Relaxed structures: Pnma GeSe(100) on Pnna GeAsSe(001)

6 cells of GeSe(100) on 2 of GeAsSe(001), with [012] along [100]; the film is strained by +4.2% and −4.1% in the plane and +0.0% along its normal. The learned potential PET-MAD placed the film on the substrate, for up to three pairs of terminations. DFT then relaxed up to 6 Å on each side of the interface, with the rest of the substrate held and the rest of the film rigid, and the same atoms of each slab alone.

The interface (32 As, 92 Ge and 92 Se atoms), relaxed in r2SCAN+rVV10:
216
Lattice="-10.1823 0 0 -5.0911 -10.1889 0 0 0 64" pbc="T T F"
Se -10.534 -8.606 7.528
Se -5.443 -8.606 7.528
Se -7.282 -1.58 7.526
Se -2.191 -1.58 7.526
As -13.125 -5.957 7.804
As -8.034 -5.957 7.804
As -9.78 -4.224 7.802
As -4.689 -4.224 7.802
Ge -6.359 0 9.01
Ge -1.268 0 9.01
Ge -9.152 -7.633 9.202
Ge -4.061 -7.633 9.202
Ge -8.661 -2.549 9.204
Ge -3.57 -2.549 9.204
Ge -11.453 -5.093 9.406
Ge -6.362 -5.093 9.406
As -13.128 -9.309 10.602
As -8.037 -9.309 10.602
As -9.777 -0.874 10.608
As -4.686 -0.874 10.608
Se -10.555 -6.698 10.882
Se -5.464 -6.698 10.882
Se -7.257 -3.491 10.882
Se -2.166 -3.491 10.882
Se -13.093 -6.687 13.505
Se -8.002 -6.687 13.505
Se -9.818 -3.502 13.505
Se -4.726 -3.502 13.505
As -10.582 -9.316 13.74
As -5.491 -9.316 13.74
As -7.237 -0.873 13.74
As -2.146 -0.873 13.74
Ge -8.909 -5.094 14.991
Ge -3.818 -5.094 14.991
Ge -11.678 -7.642 15.166
Ge -6.587 -7.642 15.166
Ge -11.232 -2.547 15.166
Ge -6.141 -2.547 15.166
Ge -8.909 0 15.342
Ge -3.818 0 15.342
As -10.582 -5.967 16.593
As -5.491 -5.967 16.593
As -7.237 -4.222 16.593
As -2.146 -4.222 16.593
Se -13.093 -8.597 16.828
Se -8.002 -8.597 16.828
Se -9.818 -1.592 16.828
Se -4.726 -1.592 16.828
Se -10.547 -8.597 19.427
Se -5.456 -8.597 19.427
Se -7.272 -1.592 19.427
Se -2.181 -1.592 19.427
As -13.128 -5.967 19.662
As -8.037 -5.967 19.662
As -9.783 -4.222 19.662
As -4.691 -4.222 19.662
Ge -6.364 0 20.912
Ge -1.273 0 20.912
Ge -9.133 -7.642 21.088
Ge -4.041 -7.642 21.088
Ge -8.687 -2.547 21.088
Ge -3.595 -2.547 21.088
Ge -11.455 -5.094 21.264
Ge -6.364 -5.094 21.264
As -13.128 -9.316 22.514
As -8.037 -9.316 22.514
As -9.783 -0.873 22.514
As -4.691 -0.873 22.514
Se -10.547 -6.687 22.749
Se -5.456 -6.687 22.749
Se -7.272 -3.502 22.749
Se -2.181 -3.502 22.749
Se -13.101 -6.719 25.396
Se -8.023 -6.704 25.356
Se -9.837 -3.516 25.387
Se -4.736 -3.522 25.371
As -10.619 -9.333 25.627
As -5.495 -9.345 25.624
As -7.262 -0.895 25.638
As -2.153 -0.892 25.617
Ge -8.927 -5.12 26.854
Ge -3.828 -5.11 26.86
Ge -6.607 -7.655 27.013
Ge -11.254 -2.569 27.049
Ge -6.149 -2.577 27.036
Ge -11.703 -7.669 27.073
Ge -8.932 -0.027 27.248
Ge -3.836 -0.018 27.201
As -5.505 -5.994 28.449
As -10.604 -5.975 28.474
As -7.25 -4.254 28.457
As -2.172 -4.235 28.483
Se -13.108 -8.631 28.742
Se -8.011 -8.609 28.68
Se -9.876 -1.601 28.733
Se -4.744 -1.604 28.695
Ge -11.309 -9.965 31.76
Ge -5.462 -8.286 31.758
Ge -9.6 -6.587 31.771
Ge -3.765 -4.897 31.769
Ge -7.9 -3.162 31.799
Ge -2.057 -1.497 31.767
Se -10.299 -4.133 31.93
Se -12.001 -7.516 31.973
Se -6.16 -5.844 32.029
Se -8.613 -0.717 31.987
Se -7.834 -9.256 32.08
Se -4.442 -2.465 32.056
Se -4.825 -8.374 34.208
Se -3.122 -4.991 34.215
Se -1.421 -1.603 34.212
Se -10.789 -10.089 34.254
Se -9.095 -6.691 34.27
Se -7.409 -3.291 34.288
Ge -10.9 -4.029 34.418
Ge -12.605 -7.414 34.453
Ge -6.712 -5.725 34.521
Ge -5.017 -2.329 34.54
Ge -9.216 -0.612 34.46
Ge -8.408 -9.123 34.556
Ge -12.516 -9.545 37.233
Ge -6.576 -7.847 37.233
Ge -10.819 -6.149 37.233
Ge -4.879 -4.45 37.233
Ge -9.122 -2.752 37.233
Ge -3.182 -1.054 37.233
Se -10.135 -8.567 37.509
Se -4.195 -6.869 37.509
Se -8.438 -5.171 37.509
Se -2.498 -3.472 37.509
Se -6.741 -1.774 37.509
Se -0.801 -0.076 37.509
Se -13.107 -9.419 39.727
Se -7.167 -7.721 39.727
Se -11.409 -6.023 39.727
Se -5.47 -4.325 39.727
Se -9.712 -2.627 39.727
Se -3.773 -0.929 39.727
Ge -9.552 -8.703 40.004
Ge -3.612 -7.005 40.004
Ge -7.855 -5.307 40.004
Ge -1.915 -3.609 40.004
Ge -6.158 -1.911 40.004
Ge -0.218 -0.212 40.004
Ge -11.423 -10.066 42.69
Ge -5.483 -8.368 42.69
Ge -9.726 -6.67 42.69
Ge -3.786 -4.972 42.69
Ge -8.029 -3.274 42.69
Ge -2.089 -1.576 42.69
Se -7.862 -9.343 42.966
Se -12.104 -7.644 42.966
Se -6.165 -5.946 42.966
Se -10.408 -4.248 42.966
Se -4.468 -2.55 42.966
Se -8.71 -0.852 42.966
Se -4.891 -8.491 45.182
Se -9.133 -6.793 45.182
Se -3.194 -5.095 45.182
Se -7.436 -3.397 45.182
Se -1.497 -1.699 45.182
Se -5.739 -0.001 45.182
Ge -8.45 -9.21 45.46
Ge -12.693 -7.512 45.46
Ge -6.753 -5.814 45.46
Ge -10.995 -4.116 45.46
Ge -5.056 -2.418 45.46
Ge -9.299 -0.72 45.46
Ge -12.516 -9.545 48.141
Ge -6.576 -7.847 48.141
Ge -10.819 -6.149 48.141
Ge -4.879 -4.45 48.141
Ge -9.122 -2.752 48.141
Ge -3.182 -1.054 48.141
Se -10.135 -8.567 48.417
Se -4.195 -6.869 48.417
Se -8.438 -5.171 48.417
Se -2.498 -3.472 48.417
Se -6.741 -1.774 48.417
Se -0.801 -0.076 48.417
Se -13.107 -9.419 50.636
Se -7.167 -7.721 50.636
Se -11.409 -6.023 50.636
Se -5.47 -4.325 50.636
Se -9.712 -2.627 50.636
Se -3.773 -0.929 50.636
Ge -9.552 -8.703 50.913
Ge -3.612 -7.005 50.913
Ge -7.855 -5.307 50.913
Ge -1.915 -3.609 50.913
Ge -6.158 -1.911 50.913
Ge -0.218 -0.212 50.913
Ge -11.39 -9.99 53.718
Ge -5.451 -8.291 53.718
Ge -9.693 -6.593 53.718
Ge -3.753 -4.895 53.718
Ge -7.996 -3.197 53.718
Ge -2.056 -1.499 53.718
Se -7.842 -9.269 53.957
Se -12.085 -7.571 53.957
Se -6.145 -5.873 53.957
Se -10.388 -4.175 53.957
Se -4.448 -2.476 53.957
Se -8.691 -0.778 53.957
Se -10.792 -10.117 56.189
Se -4.852 -8.419 56.189
Se -9.095 -6.721 56.189
Se -3.155 -5.022 56.189
Se -7.398 -3.324 56.189
Se -1.458 -1.626 56.189
Ge -8.406 -9.149 56.424
Ge -12.649 -7.451 56.424
Ge -6.709 -5.753 56.424
Ge -10.952 -4.054 56.424
Ge -5.012 -2.356 56.424
Ge -9.255 -0.658 56.424

The strained slab of Pnma GeSe(100) alone (60 Ge and 60 Se atoms), relaxed in r2SCAN+rVV10:
120
Lattice="-10.1823 0 0 -5.0911 -10.1889 0 0 0 38.4" pbc="T T F"
Ge -11.344 -9.996 6.886
Ge -5.404 -8.3 6.885
Ge -9.648 -6.602 6.886
Ge -3.71 -4.903 6.888
Ge -7.952 -3.204 6.889
Ge -2.011 -1.506 6.887
Se -7.792 -9.255 7.098
Se -12.036 -7.557 7.098
Se -6.097 -5.861 7.099
Se -10.339 -4.162 7.1
Se -4.398 -2.463 7.101
Se -8.64 -0.763 7.1
Se -10.775 -10.105 9.348
Se -4.835 -8.407 9.347
Se -9.077 -6.707 9.347
Se -3.137 -5.008 9.349
Se -1.442 -1.614 9.349
Se -7.381 -3.311 9.35
Ge -8.38 -9.14 9.577
Ge -12.622 -7.441 9.577
Ge -6.682 -5.743 9.579
Ge -10.924 -4.045 9.579
Ge -4.985 -2.348 9.58
Ge -9.229 -0.65 9.578
Ge -12.492 -9.543 12.355
Ge -6.552 -7.845 12.355
Ge -10.795 -6.147 12.355
Ge -4.855 -4.449 12.355
Ge -9.098 -2.751 12.355
Ge -3.158 -1.053 12.355
Se -10.111 -8.565 12.631
Se -4.172 -6.867 12.631
Se -8.414 -5.169 12.631
Se -2.475 -3.471 12.631
Se -6.717 -1.773 12.631
Se -0.778 -0.075 12.631
Se -13.083 -9.418 14.85
Se -7.143 -7.72 14.85
Se -11.386 -6.022 14.85
Se -5.446 -4.324 14.85
Se -9.689 -2.626 14.85
Se -3.749 -0.927 14.85
Ge -9.528 -8.702 15.127
Ge -3.588 -7.004 15.127
Ge -7.831 -5.306 15.127
Ge -1.891 -3.607 15.127
Ge -6.134 -1.909 15.127
Ge -0.194 -0.211 15.127
Ge -11.4 -10.065 17.812
Ge -5.46 -8.367 17.812
Ge -9.703 -6.669 17.812
Ge -3.763 -4.971 17.812
Ge -8.005 -3.273 17.812
Ge -2.066 -1.574 17.812
Se -7.838 -9.341 18.088
Se -12.081 -7.643 18.088
Se -6.141 -5.945 18.088
Se -10.384 -4.247 18.088
Se -4.444 -2.549 18.088
Se -8.687 -0.851 18.088
Se -4.867 -8.49 20.304
Se -9.11 -6.792 20.304
Se -3.17 -5.094 20.304
Se -7.413 -3.396 20.304
Se -1.473 -1.698 20.304
Se -5.716 0.001 20.304
Ge -8.427 -9.209 20.582
Ge -12.669 -7.511 20.582
Ge -6.729 -5.813 20.582
Ge -10.972 -4.114 20.582
Ge -5.032 -2.416 20.582
Ge -9.275 -0.718 20.582
Ge -12.492 -9.543 23.264
Ge -6.552 -7.845 23.264
Ge -10.795 -6.147 23.264
Ge -4.855 -4.449 23.264
Ge -9.098 -2.751 23.264
Ge -3.158 -1.053 23.264
Se -10.111 -8.565 23.54
Se -4.172 -6.867 23.54
Se -8.414 -5.169 23.54
Se -2.475 -3.471 23.54
Se -6.717 -1.773 23.54
Se -0.778 -0.075 23.54
Se -13.083 -9.418 25.758
Se -7.143 -7.72 25.758
Se -11.386 -6.022 25.758
Se -5.446 -4.324 25.758
Se -9.689 -2.626 25.758
Se -3.749 -0.927 25.758
Ge -9.528 -8.702 26.035
Ge -3.588 -7.004 26.035
Ge -7.831 -5.306 26.035
Ge -1.891 -3.607 26.035
Ge -6.134 -1.909 26.035
Ge -0.194 -0.211 26.035
Ge -11.367 -9.988 28.84
Ge -5.427 -8.29 28.84
Ge -9.67 -6.592 28.84
Ge -3.73 -4.894 28.84
Ge -7.973 -3.196 28.84
Ge -2.033 -1.497 28.84
Se -7.819 -9.268 29.079
Se -12.062 -7.569 29.079
Se -6.122 -5.871 29.079
Se -10.364 -4.173 29.079
Se -4.425 -2.475 29.079
Se -8.667 -0.777 29.079
Se -10.768 -10.115 31.311
Se -4.829 -8.417 31.311
Se -9.071 -6.719 31.311
Se -3.132 -5.021 31.311
Se -7.374 -3.323 31.311
Se -1.435 -1.625 31.311
Ge -8.383 -9.148 31.547
Ge -12.625 -7.449 31.547
Ge -6.686 -5.751 31.547
Ge -10.928 -4.053 31.547
Ge -4.988 -2.355 31.547
Ge -9.231 -0.657 31.547
